Relaxed surfaces of CaEu2Ag2 (R-3)

Miller indices refer to the conventional cell with roughly a = 9.6 Å, c = 18.4 Å. A slab's termination, or an adsorbate's site, needn't be the most stable one. Unless it was free, the lattice is the bulk crystal's, which may come from another functional.

A (10-11) slab with N added as an adsorbate (6 Ag, 3 Ca, 6 Eu and 1 N atoms, net moment 43.2 μB), relaxed in RPBE with the first 8 atoms held:
16
Lattice="8.2893 0 0 -2.6411 7.8573 0 0 0 21.7306" pbc="T T F"
Ag 6.571 2.158 6.551
Eu 1.554 7.766 6.745
Eu 4.127 4.287 7.131
Ca -2.541 7.817 8.041
Eu 0.129 4.261 8.393
Ag 2.566 1.926 8.628
Ag 2.979 6.444 9.298
Ca 5.648 1.899 9.615
Ag 5.473 5.144 9.891
Ag 0.445 1.624 10.555
N 0.518 4.838 10.764
Eu 0.292 7.145 10.834
Ca 2.617 3.898 11.099
Eu -0.959 3.966 12.225
Eu 4.5 7.332 12.157
Ag 4.707 1.668 12.617

A (10-11) slab with N added as an adsorbate (6 Ag, 3 Ca, 6 Eu and 1 N atoms, net moment 28.8 μB), relaxed in RPBE with the first 8 atoms held:
16
Lattice="8.2893 0 0 -2.6411 7.8573 0 0 0 21.7306" pbc="T T F"
Ag 6.571 2.158 6.551
Eu 1.554 7.766 6.745
Eu 4.127 4.287 7.131
Ca -2.541 7.817 8.041
Eu 0.129 4.261 8.393
Ag 2.566 1.926 8.628
Ag 2.979 6.444 9.298
Ca 5.648 1.899 9.615
Ag 5.619 5.149 9.827
Ag 0.414 1.996 10.581
Eu 0.167 7.426 11.078
Ca 2.918 3.842 11.166
N -1.523 6.32 12.123
Eu 4.778 7.327 12.158
Eu -1.211 4.169 12.567
Ag 4.81 1.728 12.706

A (10-11) slab (6 Ag, 3 Ca and 6 Eu atoms, net moment 43.9 μB), relaxed in RPBE with the first 8 atoms held:
15
Lattice="8.2893 0 0 -2.6411 7.8573 0 0 0 21.7306" pbc="T T F"
Ag 6.571 2.158 6.551
Eu 1.554 7.766 6.745
Eu 4.127 4.287 7.131
Ca -2.541 7.817 8.041
Eu 0.129 4.261 8.393
Ag 2.566 1.926 8.628
Ag 2.979 6.444 9.298
Ca 5.648 1.899 9.615
Ag 5.672 5.208 9.938
Ag 0.442 1.869 10.604
Eu 0.235 7.393 10.847
Ca 2.908 3.839 11.192
Eu 4.529 7.364 12.11
Eu -1.192 3.888 12.493
Ag 4.725 1.64 12.682
